Relaxed point defects in PbBiO2Cl (Cmcm)

Each is one defect in a periodic cell, named by the atoms that it adds and removes. Nearby atoms may have rearranged, and its site needn't be the most stable one. Unless it was free, the lattice is the bulk crystal's, which may come from another functional.

One O vacancy (Bi12Cl12O23Pb12, charge +2), loosely relaxed in r2SCAN:
59
Lattice="0 0 -11.1839 8.4732 -6.2508 -5.592 -8.4732 -6.2508 -5.592" pbc="T T T"
Bi -0.136 -11.226 -20.772
Cl -0.012 -9.483 -18.198
O -1.526 -6.257 -16.773
O 4.24 -6.254 -16.776
Bi -0.009 -11.414 -15.38
Pb -0.001 -7.571 -15.369
Pb 5.669 -7.571 -15.354
Bi -2.854 -5.159 -15.38
Bi 2.852 -5.151 -15.376
Cl 2.856 -9.547 -15.345
Cl -2.925 -9.368 -15.321
Pb -5.543 -7.66 -15.258
O -7.18 -6.222 -14.063
O -4.162 -6.328 -13.982
O 4.151 -6.272 -13.977
O -1.488 -6.25 -13.983
O 1.476 -6.249 -14
O 7.062 -6.16 -13.941
Cl -0.001 -9.268 -12.628
Bi -2.769 -7.388 -12.563
Bi 2.783 -7.366 -12.586
Pb -5.616 -4.93 -12.582
Pb 0.012 -4.928 -12.586
Cl 2.805 -3.021 -12.589
Cl -2.741 -2.933 -12.588
Pb 5.559 -4.884 -12.515
O -7.131 -6.262 -11.177
O -1.439 -6.261 -11.185
O 4.118 -6.26 -11.182
O -4.115 -6.249 -11.191
O 1.459 -6.248 -11.193
O 7.114 -6.243 -11.187
Pb 5.564 -7.62 -9.851
Cl -2.745 -9.56 -9.778
Cl 2.801 -9.492 -9.788
Pb -5.613 -7.577 -9.789
Pb 0.017 -7.578 -9.791
Bi -2.763 -5.12 -9.815
Bi 2.784 -5.137 -9.789
Cl -0.005 -3.25 -9.748
O 7.08 -6.352 -8.431
O 1.48 -6.264 -8.384
O -4.156 -6.191 -8.399
O -1.482 -6.249 -8.385
O 4.155 -6.216 -8.388
O -7.164 -6.268 -8.292
Pb -5.533 -4.839 -7.124
Bi 2.856 -7.353 -6.998
Bi -2.849 -7.346 -6.995
Pb 0 -4.931 -7.01
Pb 5.676 -4.935 -7.015
Cl -2.899 -3.125 -7.038
Cl 2.848 -2.977 -7.045
Bi -0.022 -1.088 -6.986
O 7.533 -6.251 -5.593
O -4.227 -6.246 -5.6
O 1.535 -6.248 -5.601
Cl -0.014 -3.019 -4.171
Bi -0.127 -1.278 -1.589

One O vacancy (Bi12Cl12O23Pb12, charge +1, atomic moments summing to 0.6 μB), loosely relaxed in r2SCAN:
59
Lattice="0 0 -11.1839 8.4732 -6.2508 -5.592 -8.4732 -6.2508 -5.592" pbc="T T T"
Bi -0.027 -11.367 -20.928
Cl 0.012 -9.423 -18.196
O -1.51 -6.257 -16.772
Bi -0.002 -11.401 -15.388
Cl -2.901 -9.361 -15.373
Pb 0.001 -7.579 -15.375
Pb 5.645 -7.572 -15.369
Bi -2.836 -5.155 -15.373
Bi 2.825 -5.139 -15.376
Cl 2.834 -9.541 -15.331
Pb -5.585 -7.624 -15.308
O -7.135 -6.261 -14.018
O -4.16 -6.317 -13.987
O 1.481 -6.258 -13.995
O -1.482 -6.25 -13.979
O 4.157 -6.244 -13.982
O 7.126 -6.199 -13.978
Cl -0.006 -9.299 -12.606
Bi -2.784 -7.384 -12.565
Bi 2.815 -7.359 -12.584
Pb -5.627 -4.929 -12.578
Pb 0.01 -4.916 -12.584
Pb 5.621 -4.897 -12.564
Cl 2.833 -3.074 -12.599
Cl -2.773 -2.992 -12.566
O -7.131 -6.258 -11.185
O -1.453 -6.257 -11.183
O 1.478 -6.251 -11.192
O 4.154 -6.259 -11.185
O -4.13 -6.249 -11.189
O 7.122 -6.245 -11.187
Cl -2.782 -9.497 -9.8
Cl 2.832 -9.425 -9.771
Pb -5.628 -7.581 -9.791
Pb 0.01 -7.588 -9.789
Pb 5.621 -7.607 -9.808
Bi -2.787 -5.128 -9.803
Bi 2.813 -5.147 -9.794
Cl -0.009 -3.212 -9.768
O 1.481 -6.256 -8.386
O 7.135 -6.311 -8.396
O -7.124 -6.244 -8.367
O -4.162 -6.207 -8.384
O -1.482 -6.249 -8.384
O 4.158 -6.247 -8.391
Pb -5.589 -4.892 -7.052
Cl 2.826 -2.984 -7.057
Bi -2.837 -7.354 -6.996
Bi 2.829 -7.361 -6.998
Pb -0.001 -4.926 -7.001
Pb 5.644 -4.926 -7.001
Cl -2.894 -3.128 -7.001
Bi -0.016 -1.1 -6.987
O -4.197 -6.251 -5.593
O 4.176 -6.252 -5.594
O 1.492 -6.248 -5.598
O 7.181 -6.246 -5.592
Cl 0.007 -3.081 -4.175
Bi -0.026 -1.128 -1.439

One Cl vacancy (Bi12Cl11O24Pb12, charge +1), loosely relaxed in r2SCAN:
59
Lattice="0 0 -11.1839 8.4732 -6.2508 -5.592 -8.4732 -6.2508 -5.592" pbc="T T T"
Bi -0.001 -11.373 -20.975
Cl 0.003 -9.313 -18.18
O -4.158 -6.258 -16.775
O 4.154 -6.259 -16.772
Bi 0.003 -11.356 -15.383
Cl -2.847 -9.432 -15.385
Cl 2.846 -9.426 -15.382
Pb -5.608 -7.553 -15.382
Pb -0.001 -7.595 -15.386
Pb 5.607 -7.554 -15.386
Bi -2.817 -5.134 -15.385
Bi 2.814 -5.131 -15.387
O -4.153 -6.265 -13.997
O 4.155 -6.254 -13.996
O 7.14 -6.252 -13.995
O -7.134 -6.233 -13.983
O -1.467 -6.234 -13.979
O 1.468 -6.245 -13.983
Cl 0.004 -9.31 -12.592
Bi -2.812 -7.368 -12.583
Bi 2.816 -7.365 -12.585
Pb -5.645 -4.909 -12.597
Pb 0.001 -4.946 -12.621
Pb 5.65 -4.909 -12.599
Cl -2.806 -3.062 -12.582
Cl 2.815 -3.079 -12.582
O -4.17 -6.261 -11.19
O -1.486 -6.265 -11.182
O 1.491 -6.256 -11.188
O 4.178 -6.27 -11.187
O -7.133 -6.234 -11.181
O 7.143 -6.224 -11.193
Cl -2.849 -9.429 -9.794
Cl 2.851 -9.427 -9.791
Pb -5.663 -7.592 -9.789
Pb 0.002 -7.603 -9.793
Pb 5.666 -7.594 -9.793
Bi -2.857 -5.165 -9.793
Bi 2.867 -5.168 -9.795
O -4.167 -6.265 -8.398
O -1.487 -6.257 -8.399
O 1.494 -6.265 -8.403
O 4.177 -6.265 -8.396
O -7.137 -6.224 -8.391
O 7.141 -6.236 -8.401
Bi -2.813 -7.37 -7.001
Bi 2.817 -7.368 -7.001
Pb -5.647 -4.91 -6.983
Pb 0.002 -4.947 -6.965
Pb 5.646 -4.907 -6.987
Cl -2.81 -3.07 -7.007
Cl 2.812 -3.069 -7.002
Bi 0.005 -1.076 -6.97
O -7.138 -6.246 -5.588
O -1.47 -6.243 -5.604
O 1.465 -6.235 -5.609
O 7.135 -6.234 -5.603
Cl 0.001 -3.231 -4.2
Bi 0 -1.078 -1.427

One Cl vacancy (Bi12Cl11O24Pb12, charge -1), loosely relaxed in r2SCAN:
59
Lattice="0 0 -11.1839 8.4732 -6.2508 -5.592 -8.4732 -6.2508 -5.592" pbc="T T T"
Bi -0.013 -11.362 -20.975
Cl 0.01 -9.319 -18.161
O -4.205 -6.279 -16.773
Bi 0.012 -11.424 -15.384
Cl -2.867 -9.427 -15.393
Cl 2.854 -9.394 -15.376
Pb -5.715 -7.589 -15.381
Pb 5.695 -7.607 -15.384
Pb -0.006 -7.528 -15.384
Bi -2.858 -5.138 -15.384
Bi 2.834 -5.14 -15.383
O -4.196 -6.271 -13.983
O 4.187 -6.265 -13.99
O 7.136 -6.252 -14.005
O -7.139 -6.207 -13.986
O -1.503 -6.2 -13.976
O 1.481 -6.226 -13.979
Cl 0.004 -9.322 -12.609
Bi -2.835 -7.366 -12.602
Bi 2.833 -7.356 -12.599
Pb -5.63 -4.915 -12.57
Pb 5.639 -4.927 -12.583
Cl 2.871 -3.092 -12.621
Cl -2.879 -3.049 -12.624
Pb -0.001 -4.899 -12.511
O -7.109 -6.28 -11.179
O -1.455 -6.301 -11.192
O 1.478 -6.263 -11.184
O 7.136 -6.262 -11.194
O -4.139 -6.236 -11.211
O 4.161 -6.24 -11.211
Cl -2.79 -9.424 -9.798
Cl 2.795 -9.442 -9.789
Pb -5.628 -7.575 -9.785
Pb 0.015 -7.616 -9.791
Pb 5.647 -7.577 -9.796
Bi -2.743 -5.134 -9.795
Bi 2.783 -5.125 -9.794
O -7.116 -6.265 -8.389
O -1.455 -6.291 -8.396
O 1.478 -6.264 -8.4
O 4.173 -6.252 -8.38
O 7.132 -6.281 -8.408
O -4.133 -6.227 -8.376
Pb -0.005 -4.901 -7.068
Bi -2.835 -7.362 -6.987
Bi 2.833 -7.358 -6.99
Pb -5.631 -4.92 -7.005
Pb 5.637 -4.923 -7.014
Cl -2.866 -3.07 -6.971
Cl 2.883 -3.081 -6.955
Bi 0.009 -1.122 -7.036
O 4.171 -6.254 -5.612
O -7.15 -6.223 -5.583
O -1.501 -6.212 -5.612
O 1.479 -6.216 -5.599
O 7.122 -6.234 -5.592
Cl 0.005 -3.193 -4.199
Bi -0.003 -1.119 -1.365

One Bi vacancy (Bi11Cl12O24Pb12, charge -3), loosely relaxed in r2SCAN:
59
Lattice="0 0 -11.1839 8.4732 -6.2508 -5.592 -8.4732 -6.2508 -5.592" pbc="T T T"
Cl 0.002 -9.136 -18.165
O -1.477 -6.254 -16.777
Bi -0.007 -11.324 -15.379
Cl -2.81 -9.379 -15.377
Cl 2.811 -9.374 -15.38
Pb 0.003 -7.587 -15.377
Pb -5.788 -7.547 -15.38
Pb 5.801 -7.538 -15.378
Bi -2.822 -5.12 -15.381
Bi 2.83 -5.119 -15.374
O 1.483 -6.254 -13.978
O -4.148 -6.224 -14.001
O -1.479 -6.242 -13.977
O 4.155 -6.213 -13.985
O -6.991 -6.402 -13.85
O 6.997 -6.396 -13.84
Pb -5.757 -4.948 -12.688
Pb 5.758 -4.945 -12.677
Cl 0 -9.134 -12.593
Bi -2.852 -7.348 -12.6
Bi 2.855 -7.346 -12.595
Pb 0.003 -4.932 -12.582
Cl -2.831 -3.201 -12.619
Cl 2.832 -3.209 -12.628
O -1.51 -6.268 -11.176
O 1.51 -6.257 -11.179
O -7.16 -6.181 -11.159
O -4.211 -6.238 -11.203
O 4.21 -6.25 -11.186
O 7.153 -6.189 -11.152
Cl -2.909 -9.259 -9.786
Cl 2.903 -9.253 -9.79
Pb 0.001 -7.639 -9.784
Pb -5.715 -7.523 -9.791
Pb 5.713 -7.528 -9.782
Bi -2.869 -5.155 -9.79
Bi 2.87 -5.158 -9.783
Cl -0.001 -3.255 -9.786
O -1.51 -6.254 -8.394
O 1.512 -6.27 -8.394
O -7.162 -6.181 -8.421
O -4.209 -6.248 -8.386
O 4.211 -6.239 -8.372
O 7.153 -6.189 -8.417
Bi 0.005 -1.094 -7.056
Bi -2.852 -7.345 -6.979
Bi 2.856 -7.347 -6.971
Pb 0.003 -4.932 -6.99
Cl -2.831 -3.208 -6.956
Pb -5.756 -4.951 -6.897
Pb 5.76 -4.946 -6.89
Cl 2.833 -3.204 -6.945
O -6.981 -6.411 -5.735
O 7.006 -6.386 -5.721
O -4.148 -6.211 -5.587
O 1.484 -6.243 -5.594
O 4.158 -6.222 -5.572
Cl 0.004 -3.32 -4.194
Bi -0.001 -1.092 -1.333

One Bi vacancy (Bi11Cl12O24Pb12, charge -2, atomic moments summing to 0.8 μB), loosely relaxed in r2SCAN:
59
Lattice="0 0 -11.1839 8.4732 -6.2508 -5.592 -8.4732 -6.2508 -5.592" pbc="T T T"
Cl -0.004 -9.143 -18.149
O -6.991 -6.414 -16.921
O 7.003 -6.396 -16.902
O 4.182 -6.244 -16.748
Bi -0.003 -11.337 -15.378
Cl -2.852 -9.368 -15.367
Cl 2.865 -9.332 -15.389
Pb 0.006 -7.581 -15.378
Pb -5.781 -7.494 -15.386
Pb 5.79 -7.455 -15.372
Bi -2.821 -5.122 -15.378
Bi 2.829 -5.121 -15.376
O -4.167 -6.233 -14.006
O -1.489 -6.241 -13.974
O 1.497 -6.247 -13.975
O 4.176 -6.231 -13.997
O -6.994 -6.41 -13.853
O 6.999 -6.407 -13.838
Pb -5.746 -4.952 -12.669
Cl 0.005 -9.142 -12.608
Bi -2.851 -7.356 -12.594
Bi 2.846 -7.361 -12.586
Pb 0.001 -4.94 -12.573
Pb 5.744 -4.949 -12.643
Cl -2.843 -3.168 -12.572
Cl 2.836 -3.191 -12.607
O -1.509 -6.28 -11.173
O 1.503 -6.267 -11.177
O -7.158 -6.193 -11.162
O -4.211 -6.233 -11.208
O 4.202 -6.25 -11.189
O 7.154 -6.203 -11.15
Cl -2.911 -9.276 -9.783
Cl 2.912 -9.256 -9.794
Pb -0.002 -7.66 -9.784
Pb -5.696 -7.539 -9.792
Pb 5.698 -7.542 -9.782
Bi -2.86 -5.157 -9.791
Bi 2.858 -5.156 -9.782
Cl -0.024 -3.167 -9.787
O -4.203 -6.251 -8.385
O -1.505 -6.262 -8.394
O 1.509 -6.282 -8.398
O -7.16 -6.201 -8.425
O 4.208 -6.234 -8.368
O 7.154 -6.199 -8.408
Bi -2.845 -7.354 -6.985
Bi 2.851 -7.364 -6.981
Pb 0.005 -4.939 -7
Cl -2.835 -3.174 -6.998
Cl 2.844 -3.189 -6.969
Bi 0.012 -1.118 -7.034
Pb -5.746 -4.951 -6.921
Pb 5.743 -4.949 -6.92
O -4.162 -6.218 -5.58
O -1.484 -6.248 -5.595
O 1.501 -6.24 -5.6
Cl 0.01 -3.315 -4.193
Bi 0.004 -1.116 -1.354

One Pb vacancy (Bi12Cl12O24Pb11, charge -2), relaxed in r2SCAN:
59
Lattice="0 0 -11.1839 8.4732 -6.2508 -5.592 -8.4732 -6.2508 -5.592" pbc="T T T"
Bi 0.002 -11.326 -20.971
Cl 0.002 -9.46 -18.164
O -1.45 -6.302 -16.758
O 1.455 -6.293 -16.77
Bi 0 -11.385 -15.38
Cl -2.818 -9.458 -15.381
Cl 2.816 -9.46 -15.38
Pb -5.629 -7.554 -15.379
Pb 0.002 -7.625 -15.382
Pb 5.63 -7.552 -15.384
Bi -2.775 -5.173 -15.379
Bi 2.779 -5.17 -15.385
O -4.122 -6.259 -13.97
O -1.45 -6.298 -13.996
O 1.457 -6.302 -14.008
O -7.133 -6.219 -13.985
O 4.127 -6.245 -13.97
O 7.133 -6.231 -13.994
Cl 0.002 -9.457 -12.599
Pb -5.637 -4.924 -12.571
Pb 5.638 -4.922 -12.575
Cl -2.826 -3.002 -12.576
Cl 2.829 -2.996 -12.569
Bi -2.784 -7.353 -12.532
Bi 2.786 -7.35 -12.539
Pb -0.003 -4.952 -12.513
O -1.574 -6.122 -11.26
O 1.57 -6.12 -11.274
O -7.135 -6.259 -11.182
O -4.213 -6.29 -11.169
O 4.209 -6.295 -11.168
O 7.133 -6.246 -11.193
Cl 2.888 -9.55 -9.788
Cl -2.888 -9.544 -9.79
Pb -5.647 -7.607 -9.786
Pb 5.646 -7.607 -9.79
Bi -2.828 -5.14 -9.789
Bi 2.818 -5.146 -9.792
Cl 0 -3.112 -9.789
O -4.21 -6.297 -8.411
O 4.207 -6.287 -8.408
O 7.135 -6.259 -8.394
O -7.136 -6.246 -8.385
O -1.577 -6.11 -8.307
O 1.565 -6.138 -8.325
Pb 0.005 -4.952 -7.07
Bi -2.783 -7.351 -7.042
Bi 2.784 -7.355 -7.047
Pb -5.637 -4.923 -7.004
Pb 5.638 -4.923 -7.009
Cl -2.826 -2.994 -7.006
Cl 2.827 -3.007 -7.007
Bi -0.002 -1.092 -7
O 4.126 -6.256 -5.608
O -7.131 -6.229 -5.583
O -4.124 -6.249 -5.61
O 7.132 -6.219 -5.594
Cl -0.005 -3.145 -4.199
Bi 0.001 -1.093 -1.392

One Pb vacancy (Bi12Cl12O24Pb11, charge -1, atomic moments summing to 0.9 μB), loosely relaxed in r2SCAN:
59
Lattice="0 0 -11.1839 8.4732 -6.2508 -5.592 -8.4732 -6.2508 -5.592" pbc="T T T"
Bi 0 -11.329 -20.972
Cl -0.002 -9.437 -18.121
O -1.434 -6.317 -16.751
O 1.439 -6.309 -16.765
Bi 0.001 -11.382 -15.381
Cl -2.791 -9.432 -15.382
Cl 2.796 -9.44 -15.383
Pb -5.637 -7.556 -15.379
Pb 0.003 -7.595 -15.382
Pb 5.637 -7.555 -15.385
Bi -2.774 -5.17 -15.378
Bi 2.784 -5.165 -15.385
O -4.102 -6.256 -13.964
O -1.429 -6.313 -13.997
O 1.439 -6.312 -14.014
O -7.136 -6.22 -13.985
O 4.114 -6.243 -13.967
O 7.129 -6.228 -13.994
Cl -0.001 -9.436 -12.643
Pb -5.646 -4.923 -12.572
Pb 5.645 -4.923 -12.578
Cl -2.828 -2.994 -12.58
Cl 2.822 -3 -12.57
Bi -2.795 -7.359 -12.527
Bi 2.794 -7.356 -12.537
Pb -0.003 -4.959 -12.502
O -1.589 -6.107 -11.272
O 1.581 -6.111 -11.279
O -7.138 -6.264 -11.18
O -4.219 -6.301 -11.159
O 4.217 -6.302 -11.166
O 7.131 -6.245 -11.196
Cl -2.912 -9.563 -9.794
Cl 2.92 -9.565 -9.788
Pb -5.662 -7.602 -9.785
Pb 5.66 -7.603 -9.794
Bi -2.845 -5.137 -9.785
Bi 2.834 -5.147 -9.792
Cl -0.001 -3.134 -9.788
O -4.225 -6.302 -8.413
O 4.214 -6.298 -8.415
O 7.137 -6.263 -8.398
O -7.131 -6.248 -8.385
O -1.593 -6.096 -8.295
O 1.579 -6.131 -8.316
Pb 0.007 -4.962 -7.078
Bi -2.796 -7.358 -7.044
Bi 2.796 -7.362 -7.05
Pb -5.646 -4.924 -6.999
Pb 5.649 -4.921 -7.009
Cl -2.822 -2.998 -7.002
Cl 2.828 -3.003 -7.002
Bi -0.005 -1.1 -7.003
O 4.109 -6.255 -5.616
O -7.13 -6.229 -5.586
O -4.11 -6.241 -5.612
O 7.137 -6.219 -5.593
Cl 0.001 -3.135 -4.198
Bi 0.002 -1.1 -1.392

One interstitial O atom (Bi12Cl12O25Pb12, charge -2), loosely relaxed in r2SCAN:
61
Lattice="0 0 -11.1839 8.4732 -6.2508 -5.592 -8.4732 -6.2508 -5.592" pbc="T T T"
Bi -0.09 -11.381 -20.974
Cl -0.126 -9.334 -18.09
O 4.13 -6.33 -16.778
O 7.167 -6.325 -16.78
Bi -0.205 -11.547 -15.383
Cl 2.768 -9.434 -15.378
Cl -2.834 -8.641 -15.384
Pb 5.651 -7.582 -15.377
Pb -5.602 -7.476 -15.381
Pb -0.052 -7.483 -15.377
Bi 2.908 -5.136 -15.379
Bi -2.829 -5.028 -15.38
O 4.124 -6.333 -13.992
O 7.176 -6.339 -13.997
O 1.466 -6.165 -13.986
O -7.118 -6.149 -13.992
O -4.181 -6.122 -13.961
O -1.479 -6.114 -13.957
Cl -0.122 -9.317 -12.659
Bi 2.701 -7.443 -12.678
Bi -2.828 -7.284 -12.607
Pb -5.692 -4.875 -12.538
Pb 0.035 -4.878 -12.541
Cl -2.822 -3.15 -12.538
Cl 2.946 -3.078 -12.506
Pb 5.649 -5.03 -12.246
O 4.05 -6.518 -11.283
O 7.252 -6.53 -11.298
O -7.096 -6.306 -11.205
O 1.449 -6.298 -11.196
O -4.171 -6.191 -11.179
O -1.476 -6.208 -11.171
Cl 2.745 -9.471 -9.791
Cl -2.827 -9.448 -9.799
Pb -5.647 -7.556 -9.79
Pb -0.01 -7.559 -9.784
Pb 5.647 -7.576 -9.791
Bi 2.993 -5.295 -9.789
O 5.686 -5.205 -9.798
Bi -2.823 -5.089 -9.788
Cl 0.069 -3.205 -9.787
O -7.101 -6.302 -8.374
O 1.455 -6.299 -8.375
O -4.17 -6.203 -8.404
O -1.477 -6.193 -8.397
O 4.053 -6.513 -8.295
O 7.247 -6.538 -8.29
Pb 5.656 -5.037 -7.304
Cl 2.949 -3.089 -7.082
Bi 0.132 -1.193 -7.095
Bi -2.826 -7.287 -6.971
Pb -5.693 -4.879 -7.045
Pb 0.037 -4.878 -7.029
Cl -2.822 -3.154 -7.043
Bi 2.702 -7.446 -6.898
O -7.121 -6.157 -5.585
O 1.47 -6.164 -5.585
O -4.178 -6.114 -5.623
O -1.475 -6.126 -5.614
Cl 0.083 -3.228 -4.194
Bi 0.131 -1.195 -1.304

One interstitial O atom (Bi12Cl12O25Pb12, charge -1, atomic moments summing to 0.9 μB), relaxed in r2SCAN:
61
Lattice="0 0 -11.1839 8.4732 -6.2508 -5.592 -8.4732 -6.2508 -5.592" pbc="T T T"
Bi -0.057 -11.387 -20.976
Cl -0.076 -9.337 -18.127
O 4.145 -6.297 -16.785
O 7.148 -6.291 -16.793
Bi -0.175 -11.495 -15.386
Cl 2.803 -9.418 -15.379
Cl -2.839 -8.698 -15.373
Pb 5.648 -7.581 -15.383
Pb -5.646 -7.532 -15.379
Pb -0.013 -7.534 -15.377
Bi -2.832 -5.119 -15.376
Bi 2.873 -5.139 -15.382
O 4.144 -6.292 -13.978
O 7.152 -6.303 -13.983
O -7.135 -6.198 -13.989
O -4.184 -6.188 -13.959
O -1.477 -6.179 -13.955
O 1.481 -6.213 -13.986
Cl -0.071 -9.326 -12.625
Bi 2.773 -7.42 -12.639
Bi -2.831 -7.323 -12.582
Pb -5.69 -4.904 -12.554
Pb 0.031 -4.903 -12.558
Cl -2.825 -3.13 -12.561
Cl 2.894 -3.082 -12.541
Pb 5.653 -5 -12.393
O 4.154 -6.468 -11.209
O 7.148 -6.477 -11.222
O -7.149 -6.29 -11.204
O 1.505 -6.277 -11.195
O -4.176 -6.21 -11.176
O -1.474 -6.225 -11.17
Cl 2.784 -9.468 -9.79
Cl -2.825 -9.436 -9.792
Pb 5.645 -7.767 -9.79
Pb -5.666 -7.556 -9.789
Pb 0.001 -7.561 -9.785
Bi 2.967 -5.251 -9.79
Bi -2.824 -5.113 -9.784
O 5.742 -4.776 -9.803
Cl 0.031 -3.192 -9.787
O 4.155 -6.461 -8.369
O 7.15 -6.484 -8.369
O -7.149 -6.282 -8.374
O 1.507 -6.279 -8.384
O -4.174 -6.224 -8.401
O -1.475 -6.215 -8.394
Pb 5.655 -5.003 -7.186
Bi 0.061 -1.173 -7.051
Bi -2.828 -7.322 -6.989
Pb -5.689 -4.905 -7.025
Pb 0.031 -4.902 -7.013
Cl -2.825 -3.131 -7.02
Cl 2.895 -3.091 -7.04
Bi 2.774 -7.418 -6.942
O -7.135 -6.206 -5.588
O -4.183 -6.178 -5.618
O -1.475 -6.187 -5.609
O 1.48 -6.209 -5.593
Cl 0.035 -3.232 -4.195
Bi 0.062 -1.172 -1.351

One interstitial Cl atom (Bi12Cl13O24Pb12, charge +1), loosely relaxed in r2SCAN:
61
Lattice="0 0 -11.1839 8.4732 -6.2508 -5.592 -8.4732 -6.2508 -5.592" pbc="T T T"
Bi 0.001 -11.33 -20.895
Cl 0.002 -9.293 -18.213
O -1.513 -6.309 -16.8
O 1.512 -6.302 -16.804
O -7.129 -6.192 -16.693
O 7.135 -6.185 -16.705
Pb -0.002 -7.729 -15.585
Cl -2.888 -9.381 -15.361
Cl 2.885 -9.374 -15.362
Bi -2.839 -5.17 -15.42
Bi 2.841 -5.175 -15.424
Bi 0.001 -11.221 -15.272
Pb -5.688 -7.549 -15.342
Pb 5.693 -7.549 -15.35
O -1.502 -6.43 -14.043
O 1.5 -6.444 -14.044
O 4.162 -6.252 -13.976
O -4.16 -6.25 -13.975
O -7.129 -6.137 -13.872
O 7.124 -6.146 -13.883
Pb 0.001 -5.557 -12.799
Cl -0.001 -9.268 -12.595
Bi -2.965 -7.498 -12.6
Bi 2.963 -7.493 -12.6
Pb -5.613 -4.841 -12.55
Pb 5.61 -4.843 -12.557
Cl -2.938 -2.911 -12.619
Cl 2.924 -2.893 -12.607
O -1.494 -6.417 -11.3
O 1.496 -6.406 -11.305
O -4.163 -6.289 -11.183
O 4.163 -6.291 -11.179
Cl -0.004 -3.802 -11.214
O -7.105 -6.038 -11.064
O 7.096 -6.018 -11.077
Cl -2.868 -9.391 -9.777
Cl 2.868 -9.381 -9.775
Pb -0.001 -7.677 -9.766
Bi -2.795 -5.178 -9.847
Bi 2.796 -5.179 -9.846
Pb -5.701 -7.502 -9.735
Pb 5.701 -7.499 -9.741
Cl 0.018 -2.664 -8.954
O -1.479 -6.268 -8.455
O 1.479 -6.276 -8.457
O -4.162 -6.187 -8.415
O 4.163 -6.181 -8.414
O -7.132 -6.124 -8.324
O 7.14 -6.144 -8.336
Bi -2.889 -7.372 -7.036
Bi 2.886 -7.376 -7.038
Pb -0.002 -4.984 -6.973
Pb 5.646 -4.872 -6.95
Pb -5.639 -4.868 -6.946
Cl -2.822 -3.095 -6.887
Cl 2.838 -3.077 -6.864
Bi -0.005 -0.917 -6.834
O 4.189 -6.262 -5.602
O -4.188 -6.248 -5.604
Cl 0.006 -3.579 -3.802
Bi 0.008 -1.003 -1.368

One interstitial Cl atom (Bi12Cl13O24Pb12, charge -1), loosely relaxed in r2SCAN:
61
Lattice="0 0 -11.1839 8.4732 -6.2508 -5.592 -8.4732 -6.2508 -5.592" pbc="T T T"
Bi -0.071 -11.437 -20.97
Cl -0.149 -9.344 -18.084
O 4.141 -6.409 -16.75
O 7.148 -6.401 -16.751
Bi 0.029 -11.582 -15.38
Cl 2.752 -9.422 -15.38
Cl -2.836 -8.19 -15.391
Pb 5.646 -7.71 -15.379
Pb -5.626 -7.474 -15.386
Pb -0.032 -7.482 -15.384
Bi 2.885 -5.194 -15.377
Bi -2.83 -5.03 -15.384
O 4.144 -6.399 -14.004
O 7.147 -6.409 -14.008
O -7.152 -6.192 -13.964
O 1.494 -6.209 -13.966
O -4.207 -6.067 -13.936
O -1.456 -6.058 -13.93
Cl -0.145 -9.337 -12.661
Bi 2.729 -7.477 -12.625
Bi -2.829 -7.248 -12.62
Pb 5.649 -5.096 -12.624
Cl -2.823 -3.096 -12.58
Pb -5.693 -4.886 -12.545
Pb 0.043 -4.888 -12.545
Cl 2.971 -3.091 -12.512
O 7.247 -6.465 -11.253
O 4.057 -6.472 -11.246
O -7.042 -6.391 -11.193
O 1.401 -6.379 -11.193
O -4.167 -6.179 -11.174
O -1.479 -6.197 -11.164
Cl -2.826 -9.58 -9.789
Cl 2.744 -9.459 -9.794
Pb -5.557 -7.623 -9.788
Pb -0.086 -7.619 -9.785
Pb 5.649 -7.636 -9.78
Bi 2.803 -5.322 -9.788
Bi -2.821 -5.08 -9.795
Cl 5.661 -4.674 -9.779
Cl 0.069 -3.184 -9.783
O -7.041 -6.389 -8.381
O 1.404 -6.381 -8.384
O -4.164 -6.188 -8.422
O -1.478 -6.175 -8.413
O 4.052 -6.464 -8.321
O 7.253 -6.476 -8.323
Cl 2.971 -3.099 -7.089
Bi -2.824 -7.245 -6.967
Pb -5.692 -4.887 -7.044
Pb 0.043 -4.889 -7.032
Cl -2.821 -3.094 -6.995
Bi 0.095 -1.223 -7.039
Bi 2.726 -7.483 -6.947
Pb 5.649 -5.099 -6.943
O -4.202 -6.055 -5.658
O -7.152 -6.191 -5.613
O 1.494 -6.2 -5.612
O -1.45 -6.064 -5.646
Cl 0.085 -3.206 -4.197
Bi 0.099 -1.233 -1.349

One interstitial Bi atom (Bi13Cl12O24Pb12, charge +5), loosely relaxed in r2SCAN:
61
Lattice="0 0 -11.1839 8.4732 -6.2508 -5.592 -8.4732 -6.2508 -5.592" pbc="T T T"
Bi 0.043 -11.478 -20.987
Cl 0.065 -8.999 -17.514
O -7.161 -6.344 -16.789
O -4.159 -6.305 -16.809
O 7.109 -6.282 -16.766
O -1.44 -6.27 -16.743
O 1.419 -6.27 -16.727
O 4.116 -6.233 -16.736
Bi 0.429 -11.36 -15.384
Cl 2.905 -9.487 -15.374
Cl -2.657 -8.74 -15.374
Pb -5.697 -7.67 -15.377
Pb 5.623 -7.665 -15.386
Pb -0.027 -7.296 -15.383
Bi -2.885 -5.262 -15.378
Bi 2.758 -5.106 -15.371
O -7.16 -6.317 -13.977
O -4.157 -6.31 -13.951
O -1.437 -6.264 -14.014
O 1.423 -6.293 -14.036
O 7.111 -6.286 -14.022
O 4.114 -6.233 -14.002
Cl 0.056 -8.996 -13.25
Pb 5.628 -4.879 -12.959
Bi 2.834 -7.378 -12.576
Pb -5.594 -4.984 -12.588
Cl 2.847 -3.16 -12.551
Cl -2.882 -3.02 -12.643
Bi -2.84 -7.4 -12.54
Pb -0.055 -4.875 -12.549
O -7.013 -6.369 -11.212
O -4.161 -6.289 -11.175
O -1.482 -6.264 -11.189
O 1.41 -6.294 -11.221
O 7.231 -6.036 -11.191
O 4.165 -6.259 -11.135
Cl -2.801 -9.474 -9.789
Cl 2.86 -9.358 -9.784
Pb 5.488 -8.325 -9.807
Pb -5.59 -7.71 -9.787
Pb -0.08 -7.588 -9.785
Bi 5.712 -5.261 -9.794
Bi -2.853 -5.157 -9.786
Bi 2.535 -5.134 -9.787
Cl 0.023 -3.288 -9.786
O -7.019 -6.367 -8.365
O -4.162 -6.296 -8.399
O -1.484 -6.256 -8.383
O 1.412 -6.301 -8.361
O 4.157 -6.192 -8.396
O 7.225 -6.075 -8.428
Bi -2.841 -7.403 -7.032
Bi 2.835 -7.363 -6.996
Pb -5.605 -4.993 -6.989
Pb -0.056 -4.87 -7.025
Cl 2.838 -3.164 -7.013
Bi -0.015 -1.116 -6.959
Cl -2.879 -3.023 -6.939
Pb 5.603 -4.877 -6.63
Cl -0.126 -3.138 -4.199
Bi -0.027 -1.129 -1.449
